Relaxed point defects in Cd3Se2S5Mg4 (I-4m2)

Each is one defect in a periodic cell, named by the atoms that it adds and removes. Nearby atoms may have rearranged, and its site needn't be the most stable one. Unless it was free, the lattice is the bulk crystal's, which may come from another functional.

Mg in place of one Se atom (Cd27Mg37S45Se17, charge -2), loosely relaxed in r2SCAN:
126
Lattice="12.3974 0 0 0 12.3974 0 6.1987 6.1987 20.2638" pbc="T T T"
Cd 4.229 0.06 0.035
Cd 8.293 8.26 0.022
Cd 4.143 4.026 0.082
Cd 12.361 8.298 0.154
Cd 0.744 0.77 0.331
Mg 10.895 2.24 1.207
Se 12.395 6.019 1.498
Se 12.39 10.542 1.519
Se 8.353 2.049 1.637
Se 4.108 6.179 1.626
Se 8.278 6.168 1.634
Se 4.116 10.325 1.62
Se 8.295 10.346 1.638
Se 3.939 2.032 1.756
Cd 1.234 1.741 2.973
Cd 6.123 2.064 3.204
Cd 1.978 6.078 3.231
Cd 10.41 6.121 3.228
Cd 6.186 6.184 3.237
Cd 1.973 10.31 3.219
Cd 6.195 10.334 3.226
Cd 10.427 10.351 3.239
Cd 10.934 2.071 3.872
S 1.989 3.983 4.669
S 2.041 8.203 4.705
S 10.342 8.241 4.727
S 6.196 8.261 4.745
S 6.161 4.123 4.76
S 2.025 12.305 4.807
S 6.176 12.39 4.759
S 10.272 4.291 5.019
S 10.281 12.234 4.993
Mg 4.032 4.091 5.994
Mg 4.103 8.242 6.035
Mg 12.447 4.171 6.126
Mg 12.399 8.242 6.066
Mg 8.27 8.263 6.058
Mg 4.092 12.371 6.057
Mg 8.161 4.157 6.166
Mg 12.419 12.296 6.171
Mg 8.178 12.357 6.159
S 4.104 6.17 7.393
S 4.122 10.292 7.431
S 4.11 14.448 7.417
S 12.387 14.444 7.441
S 8.206 6.244 7.483
S 12.419 6.225 7.489
S 12.402 10.242 7.519
S 8.216 10.28 7.494
S 8.21 14.454 7.472
Mg 6.136 6.214 8.777
Mg 10.311 6.204 8.753
Mg 14.485 6.212 8.786
Mg 6.154 10.297 8.804
Mg 10.306 10.307 8.791
Mg 14.482 10.298 8.799
Mg 6.144 14.46 8.784
Mg 10.31 14.456 8.751
Mg 14.458 14.452 8.757
S 6.174 4.139 10.119
S 10.316 4.133 10.096
S 14.469 4.127 10.106
S 6.171 12.388 10.13
S 10.319 12.394 10.119
S 14.468 12.39 10.117
S 6.165 8.249 10.17
S 10.317 8.246 10.15
S 14.486 8.251 10.168
Mg 8.253 4.144 11.442
Mg 12.391 4.143 11.423
Mg 4.12 4.142 11.468
Mg 4.127 8.265 11.53
Mg 8.252 8.255 11.483
Mg 12.395 8.257 11.472
Mg 4.117 12.404 11.486
Mg 8.248 12.403 11.459
Mg 12.399 12.405 11.45
S 4.138 6.186 12.832
S 8.266 6.186 12.816
S 12.418 6.18 12.796
S 4.13 10.348 12.834
S 8.259 10.338 12.804
S 12.41 10.339 12.786
S 4.119 14.481 12.805
S 8.257 14.481 12.786
S 12.401 14.488 12.768
Mg 10.351 6.178 14.142
Mg 10.343 10.353 14.131
Mg 6.191 14.506 14.146
Mg 10.341 14.478 14.119
Mg 6.207 6.206 14.187
Mg 14.469 6.189 14.179
Mg 6.202 10.344 14.18
Mg 14.458 10.339 14.174
Mg 14.448 14.524 14.153
S 10.404 8.269 15.407
S 6.197 12.443 15.446
S 10.331 12.424 15.443
S 14.385 12.445 15.423
S 6.214 8.277 15.486
S 14.49 8.26 15.476
S 6.178 16.542 15.503
S 10.358 16.515 15.468
S 14.507 16.552 15.538
Cd 8.342 8.269 16.928
Cd 16.471 12.516 16.9
Cd 12.424 8.256 16.989
Cd 12.369 12.391 17.006
Cd 8.254 12.485 16.965
Cd 8.265 16.506 16.983
Cd 12.405 16.522 17.009
Cd 16.534 8.253 17.055
Cd 16.559 16.663 17.137
Se 8.45 6.204 18.519
Se 8.404 10.375 18.503
Se 16.481 10.461 18.471
Se 12.497 6.198 18.632
Se 12.373 10.315 18.626
Se 12.402 14.454 18.64
Se 16.549 14.503 18.636
Se 8.207 14.482 18.656
Se 16.836 6.299 18.785
Cd 6.31 9.958 20.028
Cd 14.615 6.187 20.201
Cd 14.486 10.318 20.206
Cd 10.307 14.449 20.257

Mg in place of one Se atom (Cd27Mg37S45Se17, charge +3, atomic moments summing to 0.3 μB), relaxed in r2SCAN:
126
Lattice="12.3974 0 0 0 12.3974 0 6.1987 6.1987 20.2638" pbc="T T T"
Cd 4.12 4.193 0.017
Cd 4.121 12.338 0.018
Cd 0.037 8.262 0.051
Se 8.382 2.069 1.531
Se 4.116 2.066 1.614
Se 4.149 10.311 1.649
Se 12.408 6.148 1.673
Se 4.15 6.218 1.65
Se 8.258 6.258 1.688
Se 8.255 10.276 1.688
Se 12.406 10.378 1.674
Cd 6.148 2.067 3.312
Cd 2.115 6.229 3.295
Cd 6.18 6.23 3.328
Cd 10.324 6.233 3.303
Cd 2.115 10.295 3.295
Cd 6.178 10.303 3.329
Cd 10.321 10.298 3.301
Cd 2.46 2.064 3.6
Cd 9.999 2.068 3.621
S 6.229 4.125 4.76
S 2.082 4.175 4.806
S 10.347 4.181 4.81
S 2.069 8.263 4.79
S 6.202 8.266 4.816
S 10.343 8.266 4.793
S 2.083 12.35 4.807
S 6.229 12.407 4.76
S 10.347 12.35 4.808
Mg 8.272 8.265 6.15
Mg 12.408 8.265 6.147
Mg 12.42 4.135 6.182
Mg 4.176 4.165 6.169
Mg 8.257 4.163 6.18
Mg 4.134 8.264 6.151
Mg 4.176 12.363 6.17
Mg 8.258 12.367 6.18
Mg 12.42 12.393 6.182
S 4.148 14.463 7.425
S 8.28 14.464 7.436
S 4.148 6.21 7.475
S 8.273 6.213 7.476
S 12.408 6.203 7.463
S 4.147 10.318 7.476
S 8.273 10.318 7.477
S 12.408 10.325 7.464
S 12.41 14.463 7.457
Mg 6.209 6.209 8.833
Mg 10.344 6.203 8.823
Mg 14.474 6.201 8.823
Mg 6.208 10.319 8.834
Mg 10.344 10.324 8.824
Mg 14.473 10.327 8.824
Mg 6.21 14.463 8.803
Mg 10.338 14.463 8.813
Mg 14.487 14.463 8.807
S 6.206 4.126 10.132
S 10.339 4.129 10.132
S 14.479 4.127 10.134
S 10.342 8.263 10.149
S 14.474 8.264 10.149
S 6.206 12.403 10.132
S 10.338 12.4 10.132
S 14.48 12.403 10.134
S 6.207 8.264 10.164
Mg 4.144 4.125 11.474
Mg 8.273 4.129 11.467
Mg 12.407 4.127 11.461
Mg 4.137 8.264 11.485
Mg 8.279 8.264 11.484
Mg 12.407 8.265 11.478
Mg 4.144 12.405 11.474
Mg 8.273 12.401 11.467
Mg 12.408 12.403 11.46
S 4.139 6.19 12.824
S 8.272 6.191 12.817
S 12.403 6.189 12.809
S 4.138 10.339 12.824
S 8.272 10.338 12.817
S 12.403 10.341 12.809
S 4.142 14.464 12.838
S 8.271 14.464 12.816
S 12.408 14.464 12.812
Mg 6.209 6.185 14.12
Mg 10.34 6.187 14.125
Mg 14.462 6.183 14.117
Mg 6.209 10.348 14.12
Mg 10.34 10.342 14.125
Mg 14.462 10.348 14.117
Mg 6.217 14.466 14.138
Mg 10.341 14.464 14.124
Mg 14.46 14.465 14.135
S 6.214 8.266 15.463
S 10.341 8.265 15.457
S 14.432 8.266 15.454
S 6.213 12.395 15.507
S 10.336 12.403 15.476
S 14.462 12.396 15.502
S 6.214 16.536 15.508
S 10.338 16.523 15.476
S 14.462 16.534 15.503
Cd 16.518 8.272 16.808
Cd 8.284 8.266 16.902
Cd 12.384 8.263 16.936
Cd 16.534 12.509 16.906
Cd 16.534 16.429 16.905
Cd 8.295 12.433 16.958
Cd 12.381 12.417 16.956
Cd 8.298 16.492 16.958
Cd 12.382 16.507 16.958
Se 8.321 6.218 18.575
Se 12.331 6.204 18.59
Se 8.318 10.312 18.577
Se 12.329 10.323 18.589
Se 8.259 14.463 18.648
Se 12.401 14.462 18.619
Se 16.456 6.243 18.653
Se 16.456 10.297 18.65
Se 16.561 14.469 18.667
Cd 6.294 10.537 20.112
Cd 6.294 18.367 20.097
Mg 16.656 8.27 20.246
Cd 10.345 14.462 20.247
Cd 14.445 14.465 20.237
Cd 14.271 10.541 20.254
Cd 14.271 18.393 20.258

Mg in place of one Se atom (Cd27Mg37S45Se17, charge -1, atomic moments summing to 0.5 μB), relaxed in r2SCAN:
126
Lattice="12.3974 0 0 0 12.3974 0 6.1987 6.1987 20.2638" pbc="T T T"
Cd 8.279 8.269 0.023
Cd 4.221 0.037 0.056
Cd 0.556 0.72 0.098
Cd 4.14 4.032 0.082
Cd 12.382 8.321 0.136
Mg 10.849 2.176 1.132
Se 12.405 6.015 1.483
Se 12.422 10.6 1.496
Se 4.113 6.174 1.628
Se 8.275 6.183 1.642
Se 4.133 10.311 1.63
Se 8.304 10.347 1.647
Se 8.351 2.055 1.68
Se 3.842 2.026 1.755
Cd 1.255 1.896 3.071
Cd 6.046 2.051 3.228
Cd 1.985 6.115 3.228
Cd 10.412 6.13 3.217
Cd 6.185 6.192 3.247
Cd 1.992 10.33 3.222
Cd 6.209 10.319 3.242
Cd 10.447 10.363 3.222
Cd 10.956 2.055 3.853
S 1.994 4.035 4.688
S 6.158 4.114 4.744
S 2.038 8.226 4.699
S 10.357 8.248 4.701
S 6.2 8.256 4.755
S 2.023 12.346 4.775
S 6.171 12.389 4.751
S 10.282 4.262 4.965
S 10.29 12.247 4.964
Mg 4.047 4.101 6.015
Mg 4.101 8.247 6.041
Mg 8.175 4.143 6.145
Mg 12.432 4.18 6.139
Mg 12.398 8.246 6.069
Mg 8.287 8.259 6.053
Mg 4.085 12.376 6.057
Mg 8.186 12.363 6.149
Mg 12.424 12.3 6.168
S 4.107 6.177 7.396
S 4.119 10.301 7.423
S 12.386 14.447 7.434
S 4.113 14.451 7.413
S 8.222 6.229 7.463
S 12.409 6.23 7.49
S 8.227 10.283 7.476
S 12.403 10.251 7.511
S 8.218 14.453 7.462
Mg 6.151 6.211 8.772
Mg 10.309 6.201 8.772
Mg 14.482 6.209 8.79
Mg 6.16 10.299 8.792
Mg 10.308 10.309 8.793
Mg 14.482 10.298 8.802
Mg 6.151 14.459 8.783
Mg 10.312 14.455 8.758
Mg 14.459 14.453 8.758
S 6.177 4.137 10.117
S 10.32 4.127 10.108
S 14.469 4.124 10.106
S 6.175 12.386 10.123
S 10.321 12.394 10.12
S 14.469 12.391 10.112
S 10.317 8.25 10.152
S 6.172 8.251 10.157
S 14.485 8.251 10.164
Mg 8.251 4.136 11.45
Mg 12.399 4.134 11.435
Mg 12.403 12.404 11.45
Mg 4.122 4.137 11.469
Mg 4.131 8.264 11.52
Mg 8.25 8.259 11.483
Mg 12.398 8.259 11.472
Mg 4.121 12.402 11.48
Mg 8.248 12.402 11.46
S 4.138 6.187 12.831
S 8.263 6.187 12.816
S 12.421 6.18 12.796
S 4.134 10.346 12.831
S 8.258 10.339 12.809
S 12.417 10.342 12.79
S 4.12 14.474 12.811
S 8.253 14.474 12.799
S 12.413 14.477 12.786
Mg 10.351 6.178 14.133
Mg 10.347 10.356 14.125
Mg 10.343 14.474 14.122
Mg 6.204 6.205 14.181
Mg 14.469 6.19 14.175
Mg 6.201 10.345 14.178
Mg 14.464 10.343 14.173
Mg 6.185 14.492 14.156
Mg 14.458 14.498 14.174
S 10.409 8.27 15.404
S 6.21 8.275 15.494
S 14.487 8.264 15.483
S 6.185 12.43 15.475
S 10.341 12.42 15.455
S 14.428 12.422 15.477
S 6.176 16.541 15.509
S 10.352 16.517 15.47
S 14.493 16.548 15.538
Cd 8.348 8.272 16.905
Cd 12.421 8.261 16.987
Cd 16.529 8.261 17.037
Cd 12.375 12.389 17.01
Cd 8.26 12.485 16.956
Cd 16.499 12.468 16.98
Cd 8.263 16.488 16.973
Cd 12.396 16.529 17.008
Cd 16.545 16.626 17.107
Se 8.477 6.2 18.504
Se 8.424 10.368 18.495
Se 12.47 6.207 18.64
Se 12.377 10.31 18.642
Se 16.524 10.396 18.579
Se 12.404 14.458 18.637
Se 8.221 14.477 18.658
Se 16.552 14.502 18.658
Se 16.759 6.285 18.77
Cd 6.397 9.957 20.075
Cd 14.555 6.19 20.227
Cd 14.457 10.331 20.239
Cd 10.32 14.442 20.256

Cd in place of one S atom (Cd28Mg36S44Se18, charge +4), relaxed in r2SCAN:
126
Lattice="12.3974 0 0 0 12.3974 0 6.1987 6.1987 20.2638" pbc="T T T"
Cd 4.12 8.267 0.038
Cd 8.286 8.267 0.027
Cd 12.421 4.123 0.143
Cd 4.14 4.188 0.073
Cd 8.252 4.206 0.141
Cd 0.023 8.258 0.059
Cd 4.153 12.341 0.077
Cd 8.259 12.325 0.14
Cd 12.425 12.395 0.148
Se 4.146 2.067 1.599
Se 8.279 2.067 1.627
Se 12.413 2.062 1.703
Se 4.146 6.227 1.67
Se 12.409 6.213 1.687
Se 8.262 6.256 1.701
Se 4.148 10.303 1.674
Se 8.262 10.276 1.702
Se 12.41 10.304 1.688
Cd 2.129 2.066 3.3
Cd 6.197 2.069 3.268
Cd 10.314 2.07 3.31
Cd 2.092 6.201 3.316
Cd 6.191 6.208 3.333
Cd 10.337 6.207 3.321
Cd 2.092 10.327 3.318
Cd 6.192 10.326 3.337
Cd 10.337 10.327 3.321
S 2.114 4.125 4.779
S 6.2 4.116 4.772
S 10.324 4.129 4.777
S 2.1 8.263 4.793
S 6.2 8.266 4.812
S 10.328 8.266 4.796
S 2.114 12.404 4.779
S 6.201 12.419 4.773
S 10.324 12.405 4.776
Mg 12.417 4.133 6.043
Mg 12.417 12.398 6.042
Mg 4.161 4.117 6.12
Mg 8.259 4.121 6.092
Mg 4.149 8.265 6.127
Mg 8.266 8.267 6.112
Mg 12.412 8.266 6.065
Mg 4.16 12.414 6.121
Mg 8.26 12.414 6.092
S 8.269 6.182 7.439
S 12.41 6.192 7.383
S 12.409 10.34 7.383
S 8.27 10.352 7.439
S 12.426 14.464 7.37
S 4.156 6.186 7.476
S 4.156 10.345 7.476
S 4.175 14.464 7.527
S 8.25 14.466 7.475
Mg 6.231 6.175 8.749
Mg 10.36 6.198 8.699
Mg 14.443 6.189 8.697
Mg 10.361 10.333 8.7
Mg 14.443 10.341 8.696
Mg 6.231 10.357 8.749
Mg 10.378 14.465 8.678
Mg 14.435 14.463 8.716
Mg 6.237 14.465 8.838
S 10.401 4.121 10.038
S 10.362 8.265 10.048
S 10.401 12.411 10.036
S 14.432 4.141 10.101
S 6.254 8.266 10.086
S 14.413 8.265 10.06
S 14.431 12.389 10.101
S 6.222 4.168 10.262
S 6.222 12.364 10.262
Mg 4.128 8.264 11.131
Mg 4.065 3.948 11.311
Mg 4.064 12.582 11.309
Mg 8.422 4.083 11.378
Mg 12.383 4.117 11.437
Mg 8.331 8.265 11.354
Mg 12.369 8.265 11.408
Mg 8.423 12.446 11.377
Mg 12.381 12.412 11.437
S 8.367 6.201 12.726
S 8.365 10.329 12.725
S 12.363 6.209 12.782
S 4.108 6.274 12.819
S 4.105 10.259 12.816
S 12.361 10.32 12.783
S 8.278 14.462 12.811
S 12.393 14.463 12.793
S 4.142 14.463 12.859
Mg 6.301 5.469 13.559
Mg 6.3 11.062 13.556
Mg 14.416 14.464 14.147
Mg 14.276 6.068 14.199
Mg 10.348 6.168 14.182
Mg 10.345 10.358 14.182
Mg 14.272 10.462 14.2
Mg 6.242 14.463 14.205
Mg 10.352 14.463 14.153
Cd 16.599 8.268 14.324
S 10.323 8.263 15.497
S 6.199 12.399 15.498
S 10.345 12.403 15.483
S 14.442 12.437 15.513
S 6.203 16.525 15.499
S 10.347 16.521 15.484
S 14.446 16.491 15.514
S 14.455 8.264 15.554
Cd 8.317 12.437 16.993
Cd 12.363 12.447 17.039
Cd 16.498 12.463 16.987
Cd 8.32 16.483 16.995
Cd 12.367 16.485 17.038
Cd 16.502 16.463 16.989
Cd 12.183 8.266 17.22
Cd 8.763 8.256 17.457
Cd 15.877 8.262 17.746
Se 8.258 14.459 18.635
Se 16.561 14.462 18.649
Se 8.245 6.102 18.681
Se 16.554 6.053 18.716
Se 12.435 6.156 18.66
Se 8.236 10.415 18.672
Se 12.428 10.377 18.661
Se 16.548 10.476 18.716
Se 12.401 14.466 18.672

Cd in place of one S atom (Cd28Mg36S44Se18, charge -2), loosely relaxed in r2SCAN:
126
Lattice="12.3974 0 0 0 12.3974 0 6.1987 6.1987 20.2638" pbc="T T T"
Cd 8.293 0.003 0.006
Cd 4.12 8.167 0.014
Cd 12.386 12.336 0.012
Cd 8.126 4.185 0.096
Cd 4.205 12.315 0.081
Se 4.125 2.047 1.646
Se 12.385 2.04 1.645
Se 4.102 6.054 1.588
Se 12.391 6.131 1.631
Se 8.234 2.068 1.682
Se 8.201 6.275 1.709
Se 4.168 10.22 1.69
Se 8.252 10.337 1.673
Se 12.388 10.261 1.671
Cd 2.067 6.214 3.239
Cd 10.321 6.212 3.249
Cd 2.054 2.058 3.261
Cd 6.17 2.072 3.295
Cd 10.328 2.073 3.272
Cd 6.116 6.212 3.285
Cd 2.074 10.311 3.266
Cd 6.217 10.306 3.328
Cd 10.321 10.321 3.289
S 2.071 4.147 4.762
S 6.183 4.148 4.801
S 10.317 4.156 4.776
S 6.18 8.249 4.843
S 2.074 8.25 4.793
S 10.327 8.257 4.809
S 2.07 12.38 4.775
S 6.185 12.394 4.813
S 10.33 12.396 4.798
Mg 4.116 4.169 6.103
Mg 8.258 4.171 6.099
Mg 12.399 4.193 6.062
Mg 4.115 8.281 6.149
Mg 8.263 8.269 6.134
Mg 12.404 8.271 6.108
Mg 4.113 12.398 6.123
Mg 8.261 12.401 6.116
Mg 12.41 12.381 6.103
S 4.118 14.493 7.429
S 8.261 14.494 7.429
S 12.415 14.507 7.351
S 4.128 6.214 7.481
S 8.272 6.211 7.486
S 12.415 6.222 7.467
S 4.118 10.347 7.492
S 8.262 10.341 7.477
S 12.416 10.32 7.467
Mg 6.186 14.519 8.746
Mg 10.374 14.501 8.687
Mg 14.434 14.564 8.73
Mg 6.199 6.239 8.818
Mg 10.35 6.236 8.816
Mg 14.468 6.245 8.837
Mg 10.344 10.324 8.805
Mg 6.191 10.353 8.824
Mg 14.463 10.32 8.86
S 10.384 12.46 10.025
S 14.367 12.498 10.013
S 10.408 4.119 10.065
S 6.197 4.154 10.124
S 6.186 12.47 10.099
S 14.495 4.172 10.156
S 6.206 8.294 10.165
S 10.34 8.283 10.17
S 14.524 8.263 10.225
Mg 8.332 12.513 11.337
Mg 4.025 12.593 11.305
Mg 8.33 4.091 11.364
Mg 12.421 4.148 11.495
Mg 4.157 4.22 11.533
Mg 12.416 8.279 11.524
Mg 12.383 12.443 11.468
Mg 8.241 8.298 11.562
Mg 4.233 8.308 11.658
S 3.915 10.568 12.58
S 8.439 6.112 12.668
S 8.348 10.495 12.654
S 12.469 6.193 12.833
S 12.369 10.385 12.794
S 4.114 14.523 12.803
S 8.282 14.489 12.774
S 12.386 14.485 12.838
S 4.274 6.207 12.984
Mg 6.106 10.679 13.678
Mg 6.203 14.426 14.129
Mg 6.575 5.945 14.235
Mg 10.39 6.214 14.175
Mg 14.519 6.249 14.243
Mg 10.306 10.35 14.157
Mg 14.431 10.368 14.173
Mg 10.314 14.47 14.196
Mg 14.459 14.495 14.194
Cd 5.828 8.447 14.974
S 10.229 8.283 15.441
S 6.192 12.391 15.429
S 14.348 8.323 15.506
S 10.301 12.399 15.512
S 14.439 12.431 15.512
S 10.319 16.531 15.521
S 14.467 16.549 15.529
S 6.223 16.342 15.569
Cd 7.847 7.429 16.51
Cd 12.259 8.3 16.94
Cd 16.577 8.483 17.036
Cd 8.218 12.102 17.009
Cd 12.369 12.392 17.022
Cd 16.543 12.352 16.974
Cd 12.388 16.573 17.028
Cd 16.537 16.613 17.048
Cd 8.28 16.384 17.109
Se 8.123 9.884 18.395
Se 12.407 6.25 18.64
Se 8.264 14.221 18.633
Se 12.39 14.481 18.643
Se 16.53 14.473 18.608
Se 16.528 6.288 18.653
Se 12.31 10.329 18.652
Se 8.329 6.012 18.784
Se 16.402 10.468 18.803
Cd 10.096 10.206 20.097
Cd 6.237 10.276 20.175
Cd 18.586 14.406 20.256
Cd 14.481 14.485 20.258

Cd in place of one S atom (Cd28Mg36S44Se18, charge +3, atomic moments summing to 0.4 μB), relaxed in r2SCAN:
126
Lattice="12.3974 0 0 0 12.3974 0 6.1987 6.1987 20.2638" pbc="T T T"
Cd 4.136 8.264 0.025
Cd 8.264 8.266 0.025
Cd 12.402 8.261 0.037
Cd 12.41 4.126 0.119
Cd 4.143 4.177 0.061
Cd 8.233 4.177 0.093
Cd 4.149 12.352 0.061
Cd 8.236 12.356 0.091
Cd 12.414 12.397 0.121
Se 4.141 2.066 1.607
Se 8.273 2.067 1.629
Se 12.405 2.064 1.688
Se 4.149 6.221 1.663
Se 8.266 6.231 1.675
Se 12.406 6.215 1.669
Se 4.149 10.308 1.663
Se 8.266 10.302 1.674
Se 12.405 10.308 1.67
Cd 2.111 2.068 3.296
Cd 6.197 2.066 3.272
Cd 10.314 2.067 3.305
Cd 2.085 6.203 3.301
Cd 6.203 6.203 3.316
Cd 10.336 6.201 3.307
Cd 2.085 10.328 3.301
Cd 6.203 10.326 3.316
Cd 10.335 10.328 3.308
S 2.088 4.13 4.771
S 6.199 4.12 4.769
S 10.327 4.129 4.777
S 2.081 8.265 4.781
S 6.2 8.265 4.795
S 10.33 8.264 4.784
S 2.088 12.401 4.77
S 6.198 12.41 4.769
S 10.327 12.401 4.776
Mg 4.144 4.122 6.104
Mg 8.26 4.121 6.095
Mg 12.408 4.127 6.072
Mg 4.137 8.265 6.11
Mg 8.266 8.264 6.105
Mg 12.404 8.265 6.082
Mg 4.143 12.407 6.105
Mg 8.26 12.407 6.095
Mg 12.408 12.403 6.071
S 8.263 6.187 7.434
S 12.401 6.192 7.407
S 8.263 10.341 7.435
S 12.4 10.338 7.408
S 12.417 14.463 7.416
S 4.139 6.19 7.451
S 4.14 10.339 7.451
S 4.147 14.464 7.478
S 8.252 14.463 7.46
Mg 6.21 6.18 8.744
Mg 10.342 6.194 8.725
Mg 14.449 6.187 8.722
Mg 6.21 10.349 8.745
Mg 10.342 10.334 8.726
Mg 14.449 10.342 8.723
Mg 10.352 14.462 8.722
Mg 6.207 14.463 8.799
Mg 14.455 14.463 8.756
S 10.361 4.127 10.075
S 14.453 4.145 10.123
S 6.218 8.264 10.093
S 10.337 8.263 10.072
S 14.423 8.264 10.075
S 10.36 12.401 10.075
S 14.453 12.385 10.123
S 6.202 4.151 10.182
S 6.202 12.378 10.183
Mg 4.114 8.264 11.24
Mg 4.1 4.043 11.387
Mg 8.338 4.096 11.396
Mg 12.382 4.12 11.436
Mg 8.292 8.264 11.376
Mg 12.369 8.265 11.412
Mg 8.338 12.432 11.397
Mg 12.382 12.41 11.436
Mg 4.099 12.489 11.388
S 8.326 6.204 12.755
S 12.366 6.207 12.778
S 4.109 6.28 12.835
S 4.108 10.25 12.834
S 8.323 10.324 12.755
S 12.365 10.323 12.778
S 4.137 14.465 12.84
S 8.27 14.463 12.801
S 12.392 14.463 12.792
Mg 6.281 5.718 13.824
Mg 6.28 10.812 13.824
Mg 10.341 14.463 14.135
Mg 14.429 14.465 14.137
Mg 14.334 6.12 14.154
Mg 10.348 6.17 14.163
Mg 10.346 10.359 14.162
Mg 14.334 10.41 14.154
Mg 6.225 14.464 14.156
Cd 4.565 8.265 14.594
S 10.357 8.265 15.479
S 14.484 8.265 15.48
S 6.2 12.439 15.53
S 10.34 12.404 15.475
S 14.446 12.413 15.484
S 6.203 16.49 15.53
S 10.341 16.522 15.476
S 14.448 16.516 15.484
Cd 8.321 12.444 16.997
Cd 12.378 12.431 17.01
Cd 16.484 12.462 16.984
Cd 8.323 16.481 16.999
Cd 12.381 16.499 17.01
Cd 16.487 16.47 16.984
Cd 12.331 8.267 17.108
Cd 8.8 8.263 17.421
Cd 16.091 8.268 17.542
Se 12.412 6.175 18.633
Se 12.409 10.358 18.634
Se 8.263 14.462 18.647
Se 12.4 14.465 18.643
Se 16.537 14.465 18.648
Se 8.244 6.119 18.667
Se 16.545 6.073 18.7
Se 8.24 10.408 18.666
Se 16.542 10.463 18.701

Cd in place of one Se atom (Cd28Mg36S45Se17, charge +4), loosely relaxed in r2SCAN:
126
Lattice="12.3974 0 0 0 12.3974 0 6.1987 6.1987 20.2638" pbc="T T T"
Cd 4.132 4.187 0.048
Cd 8.023 4.395 0.031
Cd 7.994 12.159 0.047
Cd 4.107 12.35 0.048
Cd 0.062 8.277 0.14
Se 4.102 2.069 1.647
Se 8.336 2.078 1.622
Se 4.159 6.229 1.644
Se 4.152 10.305 1.643
Se 12.407 6.137 1.713
Se 8.26 6.294 1.704
Se 8.252 10.247 1.703
Se 12.399 10.419 1.709
Cd 2.15 6.224 3.313
Cd 6.173 6.238 3.342
Cd 10.305 6.234 3.333
Cd 2.143 10.295 3.312
Cd 6.164 10.282 3.343
Cd 10.299 10.29 3.331
Cd 6.04 2.061 3.441
Cd 2.479 2.059 3.673
Cd 9.886 2.061 3.777
S 2.085 4.184 4.825
S 6.228 4.15 4.79
S 10.337 4.201 4.847
S 2.07 8.261 4.789
S 6.2 8.26 4.833
S 10.345 8.263 4.81
S 2.084 12.335 4.826
S 6.224 12.37 4.792
S 10.334 12.32 4.851
Mg 12.424 4.14 6.208
Mg 4.172 4.179 6.205
Mg 8.252 4.182 6.228
Mg 4.129 8.26 6.168
Mg 8.271 8.261 6.171
Mg 12.415 8.26 6.161
Mg 4.169 12.341 6.207
Mg 8.248 12.339 6.23
Mg 12.422 12.38 6.209
S 4.15 14.459 7.421
S 8.28 14.46 7.435
S 4.15 6.219 7.498
S 8.269 6.225 7.507
S 12.414 6.207 7.475
S 4.147 10.3 7.499
S 8.268 10.296 7.508
S 12.412 10.313 7.476
S 12.416 14.459 7.456
Mg 10.351 6.211 8.834
Mg 14.475 6.204 8.838
Mg 10.35 10.309 8.835
Mg 14.473 10.317 8.84
Mg 6.209 14.46 8.806
Mg 10.345 14.46 8.812
Mg 14.49 14.46 8.809
Mg 6.205 6.214 8.86
Mg 6.204 10.308 8.86
S 6.21 4.119 10.137
S 10.348 4.129 10.119
S 14.486 4.122 10.132
S 6.21 12.403 10.137
S 10.348 12.394 10.119
S 14.486 12.401 10.133
S 6.206 8.261 10.193
S 10.352 8.26 10.167
S 14.478 8.26 10.166
Mg 8.288 4.131 11.448
Mg 12.412 4.129 11.446
Mg 8.288 12.397 11.449
Mg 12.412 12.399 11.446
Mg 4.147 4.119 11.47
Mg 4.137 8.263 11.498
Mg 8.287 8.263 11.486
Mg 12.414 8.263 11.487
Mg 4.146 12.407 11.47
S 4.142 6.182 12.831
S 8.289 6.185 12.811
S 12.41 6.183 12.809
S 4.143 10.345 12.83
S 8.29 10.343 12.811
S 12.41 10.345 12.808
S 4.154 14.463 12.849
S 8.301 14.464 12.792
S 12.41 14.464 12.787
Mg 6.224 6.172 14.089
Mg 10.35 6.188 14.114
Mg 14.464 6.182 14.104
Mg 6.224 10.36 14.089
Mg 10.352 10.35 14.114
Mg 14.465 10.352 14.104
Mg 6.256 14.465 14.096
Mg 10.36 14.468 14.102
Mg 14.449 14.465 14.097
S 6.238 8.267 15.424
S 10.349 8.27 15.451
S 14.428 8.268 15.452
S 6.262 12.403 15.491
S 10.371 12.414 15.465
S 14.456 12.405 15.49
S 6.262 16.527 15.491
S 10.366 16.522 15.466
S 14.447 16.526 15.489
Cd 16.544 8.271 16.72
Cd 16.555 12.617 16.791
Cd 16.551 16.305 16.781
Cd 8.283 8.275 16.865
Cd 12.382 8.272 16.925
Cd 8.35 12.454 16.94
Cd 8.348 16.495 16.945
Cd 12.392 12.422 16.965
Cd 12.386 16.52 16.968
Se 8.333 6.235 18.562
Se 12.313 6.225 18.6
Se 16.419 6.159 18.578
Se 8.362 10.315 18.557
Se 12.331 10.318 18.597
Se 16.445 10.363 18.594
Se 12.407 14.469 18.62
Se 8.24 14.473 18.662
Se 16.607 14.467 18.679
Cd 6.284 10.981 19.826
Cd 6.256 17.961 19.817
Cd 16.382 8.262 20.073
Cd 10.345 14.465 20.236
Cd 14.459 14.469 20.214
